Relaxed structures from a DFT study of vanadium (V, which isn't a vacancy) on Ga's site in GaAs (F-43m)

They can include metastable forms and reference structures, such as a clean host or a free molecule. Learned potentials proposed many of the starting structures, and made any amorphous part.

The perfect supercell (220 As and 220 Ga atoms), relaxed in HSE06:
440
Lattice="8.5021 17.0043 -14.1698 -17.0042 -14.1703 -8.5019 -5.6681 22.6724 5.6679" pbc="T T T"
As -7.085 4.251 -21.255
Ga -8.502 5.668 -19.838
Ga -5.668 8.502 -19.838
Ga -8.502 11.336 -19.838
As -9.919 4.251 -18.421
As -7.085 7.085 -18.421
As -9.919 9.919 -18.421
As -4.251 9.919 -18.421
As -7.085 12.753 -18.421
As -9.919 15.587 -18.421
Ga -11.336 0 -17.004
Ga -8.502 2.834 -17.004
Ga -11.336 5.668 -17.004
Ga -5.668 5.668 -17.004
Ga -8.502 8.502 -17.004
Ga -2.834 8.502 -17.004
Ga -11.336 11.336 -17.004
Ga -5.668 11.336 -17.004
Ga 0 11.336 -17.004
Ga -8.502 14.17 -17.004
Ga -2.834 14.17 -17.004
Ga -11.336 17.004 -17.004
Ga -5.668 17.004 -17.004
Ga -8.502 19.838 -17.004
Ga -11.336 22.672 -17.004
As -12.753 -1.417 -15.587
As -9.919 1.417 -15.587
As -12.753 4.251 -15.587
As -7.085 4.251 -15.587
As -9.919 7.085 -15.587
As -4.251 7.085 -15.587
As -12.753 9.919 -15.587
As -7.085 9.919 -15.587
As -1.417 9.919 -15.587
As -9.919 12.753 -15.587
As -4.251 12.753 -15.587
As 1.417 12.753 -15.587
As -12.753 15.587 -15.587
As -7.085 15.587 -15.587
As -1.417 15.587 -15.587
As 4.251 15.587 -15.587
As -9.919 18.421 -15.587
As -4.251 18.421 -15.587
As -12.753 21.255 -15.587
As -7.085 21.255 -15.587
As -9.919 24.089 -15.587
Ga -11.336 -2.834 -14.17
Ga -8.502 0 -14.17
Ga -11.336 2.834 -14.17
Ga -5.668 2.834 -14.17
Ga -14.17 5.668 -14.17
Ga -8.502 5.668 -14.17
Ga -2.834 5.668 -14.17
Ga -11.336 8.502 -14.17
Ga -5.668 8.502 -14.17
Ga 0 8.502 -14.17
Ga -14.17 11.336 -14.17
Ga -8.502 11.336 -14.17
Ga -2.834 11.336 -14.17
Ga 2.834 11.336 -14.17
Ga -11.336 14.17 -14.17
Ga -5.668 14.17 -14.17
Ga 0 14.17 -14.17
Ga 5.668 14.17 -14.17
Ga -14.17 17.004 -14.17
Ga -8.502 17.004 -14.17
Ga -2.834 17.004 -14.17
Ga 2.834 17.004 -14.17
Ga -11.336 19.838 -14.17
Ga -5.668 19.838 -14.17
Ga 0 19.838 -14.17
Ga -14.17 22.672 -14.17
Ga -8.502 22.672 -14.17
Ga -2.834 22.672 -14.17
Ga -11.336 25.506 -14.17
Ga -5.668 25.506 -14.17
Ga -8.502 28.341 -14.17
As -12.753 -4.251 -12.753
As -9.919 -1.417 -12.753
As -12.753 1.417 -12.753
As -7.085 1.417 -12.753
As -9.919 4.251 -12.753
As -4.251 4.251 -12.753
As -12.753 7.085 -12.753
As -7.085 7.085 -12.753
As -1.417 7.085 -12.753
As -15.587 9.919 -12.753
As -9.919 9.919 -12.753
As -4.251 9.919 -12.753
As 1.417 9.919 -12.753
As -12.753 12.753 -12.753
As -7.085 12.753 -12.753
As -1.417 12.753 -12.753
As 4.251 12.753 -12.753
As -15.587 15.587 -12.753
As -9.919 15.587 -12.753
As -4.251 15.587 -12.753
As 1.417 15.587 -12.753
As 7.085 15.587 -12.753
As -12.753 18.421 -12.753
As -7.085 18.421 -12.753
As -1.417 18.421 -12.753
As 4.251 18.421 -12.753
As -15.587 21.255 -12.753
As -9.919 21.255 -12.753
As -4.251 21.255 -12.753
As 1.417 21.255 -12.753
As 7.085 21.255 -12.753
As -12.753 24.089 -12.753
As -7.085 24.089 -12.753
As -1.417 24.089 -12.753
As 4.251 24.089 -12.753
As -9.919 26.923 -12.753
As -4.251 26.923 -12.753
As 1.417 26.923 -12.753
As -7.085 29.758 -12.753
Ga -14.17 -8.502 -11.336
Ga -11.336 -5.668 -11.336
Ga -14.17 -2.834 -11.336
Ga -8.502 -2.834 -11.336
Ga -11.336 0 -11.336
Ga -5.668 0 -11.336
Ga -14.17 2.834 -11.336
Ga -8.502 2.834 -11.336
Ga -11.336 5.668 -11.336
Ga -5.668 5.668 -11.336
Ga -14.17 8.502 -11.336
Ga -8.502 8.502 -11.336
Ga -2.834 8.502 -11.336
Ga -11.336 11.336 -11.336
Ga -5.668 11.336 -11.336
Ga 0 11.336 -11.336
Ga -14.17 14.17 -11.336
Ga -8.502 14.17 -11.336
Ga -2.834 14.17 -11.336
Ga 2.834 14.17 -11.336
Ga -17.004 17.004 -11.336
Ga -11.336 17.004 -11.336
Ga -5.668 17.004 -11.336
Ga 0 17.004 -11.336
Ga 5.668 17.004 -11.336
Ga -14.17 19.838 -11.336
Ga -8.502 19.838 -11.336
Ga -2.834 19.838 -11.336
Ga 2.834 19.838 -11.336
Ga -11.336 22.672 -11.336
Ga -5.668 22.672 -11.336
Ga 0 22.672 -11.336
Ga 5.668 22.672 -11.336
Ga -8.502 25.506 -11.336
Ga -2.834 25.506 -11.336
Ga 2.834 25.506 -11.336
Ga -5.668 28.341 -11.336
Ga 0 28.341 -11.336
Ga -2.834 31.175 -11.336
As -15.587 -9.919 -9.919
As -12.753 -7.085 -9.919
As -15.587 -4.251 -9.919
As -9.919 -4.251 -9.919
As -12.753 -1.417 -9.919
As -7.085 -1.417 -9.919
As -15.587 1.417 -9.919
As -9.919 1.417 -9.919
As -4.251 1.417 -9.919
As -12.753 4.251 -9.919
As -7.085 4.251 -9.919
As -1.417 4.251 -9.919
As -15.587 7.085 -9.919
As -9.919 7.085 -9.919
As -4.251 7.085 -9.919
As 1.417 7.085 -9.919
As -12.753 9.919 -9.919
As -7.085 9.919 -9.919
As -1.417 9.919 -9.919
As -15.587 12.753 -9.919
As -9.919 12.753 -9.919
As -4.251 12.753 -9.919
As 1.417 12.753 -9.919
As -12.753 15.587 -9.919
As -7.085 15.587 -9.919
As -1.417 15.587 -9.919
As 4.251 15.587 -9.919
As -15.587 18.421 -9.919
As -9.919 18.421 -9.919
As -4.251 18.421 -9.919
As 1.417 18.421 -9.919
As -12.753 21.255 -9.919
As -7.085 21.255 -9.919
As -1.417 21.255 -9.919
As 4.251 21.255 -9.919
As -9.919 24.089 -9.919
As -4.251 24.089 -9.919
As 1.417 24.089 -9.919
As -7.085 26.923 -9.919
As -1.417 26.923 -9.919
As 4.251 26.923 -9.919
As -4.251 29.758 -9.919
As 1.417 29.758 -9.919
As -1.417 32.592 -9.919
As 4.251 32.592 -9.919
As 1.417 35.426 -9.919
Ga -17.004 -8.502 -8.502
Ga -14.17 -5.668 -8.502
Ga -17.004 -2.834 -8.502
Ga -11.336 -2.834 -8.502
Ga -14.17 0 -8.502
Ga -8.502 0 -8.502
Ga -17.004 2.834 -8.502
Ga -11.336 2.834 -8.502
Ga -5.668 2.834 -8.502
Ga -14.17 5.668 -8.502
Ga -8.502 5.668 -8.502
Ga -2.834 5.668 -8.502
Ga -17.004 8.502 -8.502
Ga -11.336 8.502 -8.502
Ga -5.668 8.502 -8.502
Ga 0 8.502 -8.502
Ga -14.17 11.336 -8.502
Ga -8.502 11.336 -8.502
Ga -2.834 11.336 -8.502
Ga 2.834 11.336 -8.502
Ga -17.004 14.17 -8.502
Ga -11.336 14.17 -8.502
Ga -5.668 14.17 -8.502
Ga 0 14.17 -8.502
Ga -14.17 17.004 -8.502
Ga -8.502 17.004 -8.502
Ga -2.834 17.004 -8.502
Ga 2.834 17.004 -8.502
Ga -11.336 19.838 -8.502
Ga -5.668 19.838 -8.502
Ga 0 19.838 -8.502
Ga -8.502 22.672 -8.502
Ga -2.834 22.672 -8.502
Ga 2.834 22.672 -8.502
Ga -5.668 25.506 -8.502
Ga 0 25.506 -8.502
Ga -2.834 28.341 -8.502
Ga 2.834 28.341 -8.502
Ga 0 31.175 -8.502
Ga 2.834 34.009 -8.502
As -12.753 -9.919 -7.085
As -15.587 -7.085 -7.085
As -9.919 -7.085 -7.085
As -18.421 -4.251 -7.085
As -12.753 -4.251 -7.085
As -15.587 -1.417 -7.085
As -9.919 -1.417 -7.085
As -18.421 1.417 -7.085
As -12.753 1.417 -7.085
As -7.085 1.417 -7.085
As -15.587 4.251 -7.085
As -9.919 4.251 -7.085
As -4.251 4.251 -7.085
As -18.421 7.085 -7.085
As -12.753 7.085 -7.085
As -7.085 7.085 -7.085
As -1.417 7.085 -7.085
As -15.587 9.919 -7.085
As -9.919 9.919 -7.085
As -4.251 9.919 -7.085
As 1.417 9.919 -7.085
As -18.421 12.753 -7.085
As -12.753 12.753 -7.085
As -7.085 12.753 -7.085
As -1.417 12.753 -7.085
As -15.587 15.587 -7.085
As -9.919 15.587 -7.085
As -4.251 15.587 -7.085
As 1.417 15.587 -7.085
As -12.753 18.421 -7.085
As -7.085 18.421 -7.085
As -1.417 18.421 -7.085
As -9.919 21.255 -7.085
As -4.251 21.255 -7.085
As 1.417 21.255 -7.085
As -7.085 24.089 -7.085
As -1.417 24.089 -7.085
As -4.251 26.923 -7.085
As 1.417 26.923 -7.085
As -1.417 29.758 -7.085
As 1.417 32.592 -7.085
Ga -11.336 -5.668 -5.668
Ga -14.17 -2.834 -5.668
Ga -8.502 -2.834 -5.668
Ga -17.004 0 -5.668
Ga -11.336 0 -5.668
Ga -5.668 0 -5.668
Ga -19.838 2.834 -5.668
Ga -14.17 2.834 -5.668
Ga -8.502 2.834 -5.668
Ga -2.834 2.834 -5.668
Ga -17.004 5.668 -5.668
Ga -11.336 5.668 -5.668
Ga -5.668 5.668 -5.668
Ga 0 5.668 -5.668
Ga -19.838 8.502 -5.668
Ga -14.17 8.502 -5.668
Ga -8.502 8.502 -5.668
Ga -2.834 8.502 -5.668
Ga 2.834 8.502 -5.668
Ga -17.004 11.336 -5.668
Ga -11.336 11.336 -5.668
Ga -5.668 11.336 -5.668
Ga 0 11.336 -5.668
Ga -14.17 14.17 -5.668
Ga -8.502 14.17 -5.668
Ga -2.834 14.17 -5.668
Ga 2.834 14.17 -5.668
Ga -11.336 17.004 -5.668
Ga -5.668 17.004 -5.668
Ga 0 17.004 -5.668
Ga -8.502 19.838 -5.668
Ga -2.834 19.838 -5.668
Ga -5.668 22.672 -5.668
Ga 0 22.672 -5.668
Ga -8.502 25.506 -5.668
Ga -2.834 25.506 -5.668
Ga -5.668 28.341 -5.668
Ga 0 28.341 -5.668
Ga -2.834 31.175 -5.668
Ga 0 34.009 -5.668
As -9.919 -4.251 -4.251
As -12.753 -1.417 -4.251
As -7.085 -1.417 -4.251
As -15.587 1.417 -4.251
As -9.919 1.417 -4.251
As -4.251 1.417 -4.251
As -18.421 4.251 -4.251
As -12.753 4.251 -4.251
As -7.085 4.251 -4.251
As -1.417 4.251 -4.251
As -21.255 7.085 -4.251
As -15.587 7.085 -4.251
As -9.919 7.085 -4.251
As -4.251 7.085 -4.251
As 1.417 7.085 -4.251
As -18.421 9.919 -4.251
As -12.753 9.919 -4.251
As -7.085 9.919 -4.251
As -1.417 9.919 -4.251
As -15.587 12.753 -4.251
As -9.919 12.753 -4.251
As -4.251 12.753 -4.251
As 1.417 12.753 -4.251
As -12.753 15.587 -4.251
As -7.085 15.587 -4.251
As -1.417 15.587 -4.251
As -9.919 18.421 -4.251
As -4.251 18.421 -4.251
As 1.417 18.421 -4.251
As -7.085 21.255 -4.251
As -1.417 21.255 -4.251
As -4.251 24.089 -4.251
As -1.417 26.923 -4.251
As -1.417 32.592 -4.251
Ga -5.668 -2.834 -2.834
Ga -8.502 0 -2.834
Ga -2.834 0 -2.834
Ga -11.336 2.834 -2.834
Ga -5.668 2.834 -2.834
Ga 0 2.834 -2.834
Ga -14.17 5.668 -2.834
Ga -8.502 5.668 -2.834
Ga -2.834 5.668 -2.834
Ga -17.004 8.502 -2.834
Ga -11.336 8.502 -2.834
Ga -5.668 8.502 -2.834
Ga 0 8.502 -2.834
Ga -19.838 11.336 -2.834
Ga -14.17 11.336 -2.834
Ga -8.502 11.336 -2.834
Ga -2.834 11.336 -2.834
Ga -17.004 14.17 -2.834
Ga -11.336 14.17 -2.834
Ga -5.668 14.17 -2.834
Ga 0 14.17 -2.834
Ga -14.17 17.004 -2.834
Ga -8.502 17.004 -2.834
Ga -2.834 17.004 -2.834
Ga -11.336 19.838 -2.834
Ga -5.668 19.838 -2.834
Ga 0 19.838 -2.834
Ga -8.502 22.672 -2.834
Ga -2.834 22.672 -2.834
Ga -5.668 25.506 -2.834
Ga 0 25.506 -2.834
Ga -2.834 28.341 -2.834
As -7.085 1.417 -1.417
As -1.417 1.417 -1.417
As -9.919 4.251 -1.417
As -4.251 4.251 -1.417
As -12.753 7.085 -1.417
As -7.085 7.085 -1.417
As -1.417 7.085 -1.417
As -15.587 9.919 -1.417
As -9.919 9.919 -1.417
As -4.251 9.919 -1.417
As -12.753 12.753 -1.417
As -7.085 12.753 -1.417
As -1.417 12.753 -1.417
As -9.919 15.587 -1.417
As -4.251 15.587 -1.417
As -12.753 18.421 -1.417
As -7.085 18.421 -1.417
As -1.417 18.421 -1.417
As -9.919 21.255 -1.417
As -4.251 21.255 -1.417
As -7.085 24.089 -1.417
As -1.417 24.089 -1.417
As -4.251 26.923 -1.417
As -1.417 29.758 -1.417
Ga 0 0 0
Ga -2.834 2.834 0
Ga -5.668 5.668 0
Ga -8.502 8.502 0
Ga -2.834 8.502 0
Ga -11.336 11.336 0
Ga -5.668 11.336 0
Ga -14.17 14.17 0
Ga -8.502 14.17 0
Ga -2.834 14.17 0
Ga -11.336 17.004 0
Ga -5.668 17.004 0
Ga -8.502 19.838 0
Ga -2.834 19.838 0
Ga -5.668 22.672 0
Ga -2.834 25.506 0
As -9.919 12.753 1.417
As -4.251 12.753 1.417
As -12.753 15.587 1.417
As -7.085 15.587 1.417
As -9.919 18.421 1.417
As -4.251 18.421 1.417
As -7.085 21.255 1.417
As -4.251 24.089 1.417
Ga -2.834 11.336 2.834
Ga -5.668 14.17 2.834
Ga -8.502 17.004 2.834
Ga -5.668 19.838 2.834
